Relaxed structures: R-3c LaAlO3(01-12) on P-3m1 La2O3(01-11)

3 cells of LaAlO3(01-12) on 3 of La2O3(01-11), with [2-201] along [1-213]; the film is strained by +0.6% and −4.9% in the plane and +1.9% along its normal. The learned potential PET-MAD placed the film on the substrate, for up to three pairs of terminations. DFT then relaxed up to 6 Å on each side of the interface, with the rest of the substrate held and the rest of the film rigid, and the same atoms of each slab alone.

The interface (30 Al, 72 La and 153 O atoms), relaxed in r2SCAN+rVV10:
255
Lattice="-1.9621 6.9629 0 -11.7723 0 0 0 0 53.76" pbc="T T F"
O -9.812 5.966 6.691
O -5.888 5.966 6.691
O -1.964 5.966 6.691
La -11.777 4.836 7.276
La -7.853 4.836 7.276
La -3.929 4.836 7.276
O -9.805 2.831 7.701
O -5.881 2.831 7.701
O -1.957 2.831 7.701
La -11.774 1.047 7.835
La -7.85 1.047 7.835
La -3.926 1.047 7.835
O -11.772 6.905 8.481
O -7.848 6.905 8.481
O -3.924 6.905 8.481
O -11.771 4.345 9.549
O -7.847 4.345 9.549
O -3.923 4.345 9.549
La -9.811 3.181 10.171
La -5.887 3.181 10.171
La -1.963 3.181 10.171
O -11.774 1.306 10.38
O -7.85 1.306 10.38
O -3.925 1.306 10.38
La -11.772 6.434 10.762
La -7.848 6.434 10.762
La -3.924 6.434 10.762
O -9.808 5.313 11.404
O -5.884 5.313 11.404
O -1.96 5.313 11.404
O -9.81 2.653 12.498
O -5.886 2.653 12.498
O -1.962 2.653 12.498
La -11.772 1.525 13.166
La -7.848 1.525 13.166
La -3.924 1.525 13.166
O -11.772 6.634 13.427
O -7.848 6.634 13.427
O -3.924 6.634 13.427
La -9.81 4.781 13.688
La -5.886 4.781 13.688
La -1.962 4.781 13.688
O -11.772 3.653 14.356
O -7.848 3.653 14.356
O -3.924 3.653 14.356
O -11.772 0.994 15.465
O -7.848 0.994 15.465
O -3.924 0.994 15.465
La -11.772 6.83 16.132
La -7.848 6.83 16.132
La -3.924 6.83 16.132
O -9.81 4.976 16.393
O -5.886 4.976 16.393
O -1.962 4.976 16.393
La -11.772 3.122 16.654
La -7.848 3.122 16.654
La -3.924 3.122 16.654
O -9.81 1.995 17.322
O -5.886 1.995 17.322
O -1.962 1.995 17.322
O -11.772 6.298 18.431
O -7.848 6.298 18.431
O -3.924 6.298 18.431
La -9.81 5.171 19.098
La -5.886 5.171 19.098
La -1.962 5.171 19.098
O -11.772 3.317 19.359
O -7.848 3.317 19.359
O -3.924 3.317 19.359
La -9.81 1.463 19.621
La -5.886 1.463 19.621
La -1.962 1.463 19.621
O -11.772 0.336 20.288
O -7.848 0.336 20.288
O -3.924 0.336 20.288
O -9.838 4.598 21.38
O -5.794 4.67 21.422
O -2.005 4.651 21.427
La -7.831 3.577 22.012
La -11.809 3.442 22.057
O -1.942 1.581 22.179
La -3.873 3.515 22.175
O -9.906 1.59 22.36
O -5.839 1.772 22.388
La -9.856 6.768 22.538
La -5.768 6.793 22.601
La -2.023 6.794 22.64
O -7.803 5.72 23.147
O -11.792 5.582 23.159
O -3.959 5.589 23.533
O -7.947 2.996 24.235
O -11.828 2.947 24.431
O -3.725 2.863 24.497
La -5.96 1.854 24.799
O -7.852 0.072 25.009
La -9.825 1.791 25.108
La -11.559 5.119 25.347
O -11.533 0.125 25.356
O -4.209 0.068 25.515
La -7.809 5.18 25.459
La -1.895 2.043 25.696
La -4.066 4.849 25.859
O -6.04 3.739 26.08
O -9.745 3.938 26.226
O -1.669 4.327 26.379
O -3.52 2.836 27.505
O -1.958 0.035 27.718
O -9.999 1.223 27.824
La -13.43 6.377 27.757
La -4.306 0.614 27.873
O -7.654 5.596 27.923
La -8.795 3.428 28.241
Al -3.308 3.28 29.228
O -3.031 5.039 29.503
O -10.816 3.029 29.625
Al -10.147 1.162 29.739
O -11.833 6.121 29.728
Al -3.883 6.921 29.67
O -5.974 0.579 29.772
Al -7.511 5.737 29.808
O -5.629 6.282 29.829
O -0.165 0.571 29.906
O -8.349 1.72 29.933
O -2.477 1.776 29.861
O -4.842 2.855 29.988
O -7.104 3.936 30.008
Al -6.539 2.232 30.093
Al -10.941 4.696 30.086
O -9.289 5.18 30.066
La -4.17 1.122 31.721
O -10.111 1.233 31.714
La -0.762 2.218 31.7
La -5.173 4.599 31.703
O -3.914 6.781 31.71
La -7.805 0.002 31.826
O -2.832 3.608 31.84
O -11.247 4.463 31.803
La -1.693 5.773 31.767
O -7.44 5.889 31.788
O -6.549 2.136 31.885
La -8.787 3.431 31.915
O -0.184 0.651 33.622
O -2.539 1.649 33.57
O -7.124 3.986 33.616
O -9.339 5.284 33.627
O -11.696 6.321 33.577
Al -10.139 1.115 33.704
O -4.738 2.976 33.67
Al -2.911 3.442 33.71
Al -11.136 4.602 33.734
Al -7.472 5.772 33.708
Al -3.911 6.914 33.737
O -8.284 1.6 33.795
Al -6.477 2.294 33.756
O -12.863 3.921 33.795
O -5.668 6.242 33.795
O -5.918 0.576 33.855
O -10.497 2.897 33.855
O -3.303 5.218 33.855
O -1.896 0.099 35.65
La -4.229 1.117 35.645
O -6.474 2.42 35.65
La -8.807 3.438 35.645
O -11.052 4.741 35.65
La -13.385 5.759 35.645
O -10.141 0.982 35.651
La -12.383 2.282 35.658
O -2.946 3.303 35.651
La -5.188 4.603 35.658
O -7.525 5.624 35.651
La -9.766 6.924 35.658
O -6.119 0.505 37.447
O -10.697 2.826 37.447
O -3.503 5.147 37.447
O -8.331 1.798 37.505
O -12.909 4.119 37.505
O -5.715 6.44 37.505
O -11.873 0.435 37.648
Al -10.102 1.119 37.577
Al -6.504 2.279 37.577
O -4.679 2.756 37.648
Al -2.908 3.44 37.577
Al -11.083 4.6 37.577
O -9.257 5.077 37.648
Al -7.486 5.761 37.577
Al -3.888 6.921 37.577
O -2.313 1.733 37.708
O -6.891 4.054 37.708
O -11.469 6.375 37.708
La -4.199 1.117 39.511
O -10.063 1.255 39.503
O -6.535 2.138 39.503
La -12.396 2.273 39.497
La -8.777 3.438 39.511
O -2.868 3.576 39.503
O -11.113 4.459 39.503
La -5.202 4.594 39.497
La -13.355 5.759 39.511
O -7.447 5.897 39.503
O -3.919 6.78 39.503
La -9.78 6.915 39.497
O -2.513 1.661 41.3
O -7.091 3.982 41.3
O -11.669 6.303 41.3
O -11.92 0.633 41.358
Al -10.093 1.115 41.43
Al -6.496 2.275 41.43
O -4.725 2.954 41.358
Al -2.899 3.435 41.43
Al -11.074 4.596 41.43
O -9.303 5.276 41.358
Al -7.477 5.756 41.43
Al -3.88 6.917 41.43
O -8.267 1.591 41.501
O -12.845 3.912 41.501
O -5.651 6.233 41.501
O -5.901 0.568 41.56
O -10.479 2.889 41.56
O -3.285 5.21 41.56
O -1.875 0.114 43.294
La -4.204 1.123 43.312
O -6.453 2.434 43.294
La -8.782 3.444 43.312
O -11.031 4.755 43.294
La -13.36 5.765 43.312
O -10.124 0.966 43.4
La -12.345 2.3 43.439
O -2.93 3.287 43.4
La -5.151 4.621 43.439
O -7.508 5.608 43.4
La -9.729 6.942 43.439
Al -6.477 2.308 45.077
Al -11.055 4.629 45.077
Al -3.861 6.95 45.077
O -5.979 0.579 45.186
O -8.261 1.761 45.177
O -10.557 2.9 45.186
O -12.839 4.082 45.177
O -3.363 5.221 45.186
O -5.645 6.403 45.177
O -0.134 0.437 45.343
O -4.713 2.758 45.343
O -9.291 5.079 45.343
Al -10.12 1.069 45.455
O -2.44 1.616 45.512
Al -2.926 3.39 45.455
O -7.018 3.937 45.512
Al -7.504 5.711 45.455
O -11.596 6.258 45.512
La -4.307 0.926 46.975
La -8.885 3.247 46.975
La -1.691 5.568 46.975
O -9.942 1.421 47.258
O -2.748 3.742 47.258
O -7.326 6.063 47.258

The strained slab of R-3c LaAlO3(01-12) alone (30 Al, 30 La and 90 O atoms), relaxed in r2SCAN+rVV10:
150
Lattice="-1.9621 6.9629 0 -11.7723 0 0 0 0 33.6" pbc="T T F"
O -10.306 0.836 7.104
O -3.113 3.157 7.104
O -7.69 5.479 7.105
La -4.184 1.307 7.399
La -8.761 3.629 7.399
La -13.34 5.95 7.399
O -6.037 0.677 8.827
O -10.615 2.998 8.827
O -3.421 5.319 8.827
Al -10.144 1.206 8.899
Al -2.95 3.527 8.899
Al -7.528 5.848 8.899
O -8.338 1.852 9.017
O -12.916 4.173 9.017
O -5.722 6.494 9.017
O -0.216 0.536 9.19
O -2.495 1.71 9.203
O -4.794 2.857 9.19
O -7.073 4.031 9.203
O -9.372 5.178 9.19
O -11.651 6.352 9.203
Al -6.57 2.306 9.29
Al -11.148 4.627 9.29
Al -3.954 6.947 9.29
La -0.708 2.315 10.93
La -5.286 4.636 10.931
La -9.864 6.957 10.93
O -10.127 1.335 10.961
O -2.933 3.656 10.961
O -7.511 5.977 10.961
La -4.271 1.168 11.052
O -6.599 2.158 11.072
La -8.849 3.489 11.052
O -11.177 4.479 11.072
La -1.655 5.81 11.052
O -3.983 6.8 11.072
O -2.576 1.72 12.791
O -7.154 4.041 12.791
O -11.732 6.362 12.791
O -0.211 0.701 12.867
Al -10.155 1.175 12.925
O -4.789 3.022 12.867
Al -2.961 3.496 12.925
O -9.368 5.343 12.867
Al -7.539 5.817 12.925
Al -1.981 0.008 12.964
O -8.326 1.647 13.016
Al -6.559 2.329 12.965
O -1.132 3.968 13.016
Al -11.137 4.65 12.964
O -5.71 6.289 13.016
O -5.96 0.624 13.075
O -10.538 2.945 13.075
O -3.344 5.265 13.075
La -7.846 0.008 14.879
O -1.938 0.146 14.87
O -10.182 1.029 14.871
La -4.271 1.164 14.865
La -12.424 2.329 14.879
O -6.516 2.467 14.87
O -2.988 3.35 14.871
La -8.849 3.485 14.865
La -5.23 4.65 14.879
O -11.094 4.788 14.87
O -7.566 5.671 14.871
La -1.655 5.806 14.865
O -6.16 0.552 16.667
O -8.373 1.845 16.726
O -10.739 2.873 16.667
O -1.179 4.166 16.726
O -3.544 5.194 16.667
O -5.757 6.487 16.726
Al -1.968 0.005 16.797
Al -10.143 1.166 16.797
Al -6.546 2.326 16.797
Al -2.949 3.487 16.797
Al -11.124 4.647 16.797
Al -7.527 5.808 16.797
O -0.142 0.482 16.869
O -2.354 1.78 16.928
O -4.72 2.803 16.869
O -6.932 4.101 16.928
O -9.298 5.124 16.869
O -11.51 6.422 16.928
La -4.24 1.164 18.731
O -10.104 1.302 18.723
O -6.576 2.185 18.724
La -0.665 2.32 18.718
La -8.818 3.485 18.731
O -2.91 3.623 18.723
O -11.155 4.506 18.724
La -5.243 4.641 18.718
La -13.396 5.806 18.731
O -7.488 5.944 18.723
O -3.96 6.827 18.724
La -9.821 6.962 18.718
O -2.555 1.708 20.52
O -7.133 4.029 20.52
O -11.711 6.351 20.52
O -11.961 0.68 20.578
O -4.767 3.002 20.578
O -9.345 5.322 20.578
Al -1.959 0.001 20.65
Al -10.134 1.161 20.65
O -8.309 1.638 20.721
Al -6.537 2.322 20.65
Al -2.94 3.482 20.65
O -12.887 3.959 20.721
Al -11.116 4.643 20.65
Al -7.518 5.803 20.65
O -5.692 6.28 20.721
O -5.943 0.615 20.781
O -10.521 2.936 20.781
O -3.326 5.257 20.781
O -1.916 0.161 22.514
La -4.245 1.171 22.533
O -6.494 2.481 22.514
La -8.823 3.491 22.533
O -11.072 4.803 22.514
La -13.401 5.812 22.533
O -10.166 1.013 22.621
O -2.972 3.334 22.621
O -7.55 5.655 22.621
La -7.809 0.026 22.659
La -12.387 2.347 22.659
La -5.192 4.668 22.659
Al -1.94 0.034 24.297
Al -6.518 2.355 24.297
Al -11.096 4.676 24.297
O -6.02 0.626 24.407
O -8.303 1.808 24.397
O -10.598 2.947 24.407
O -12.881 4.129 24.397
O -3.404 5.268 24.407
O -5.687 6.45 24.397
O -0.176 0.484 24.564
O -4.754 2.805 24.564
O -9.332 5.126 24.564
Al -10.161 1.116 24.675
O -2.481 1.663 24.733
Al -2.967 3.437 24.675
O -7.059 3.984 24.733
Al -7.545 5.758 24.675
O -11.637 6.305 24.733
La -4.349 0.973 26.195
La -8.927 3.294 26.195
La -1.733 5.615 26.195
O -9.984 1.468 26.478
O -2.79 3.789 26.478
O -7.368 6.11 26.478
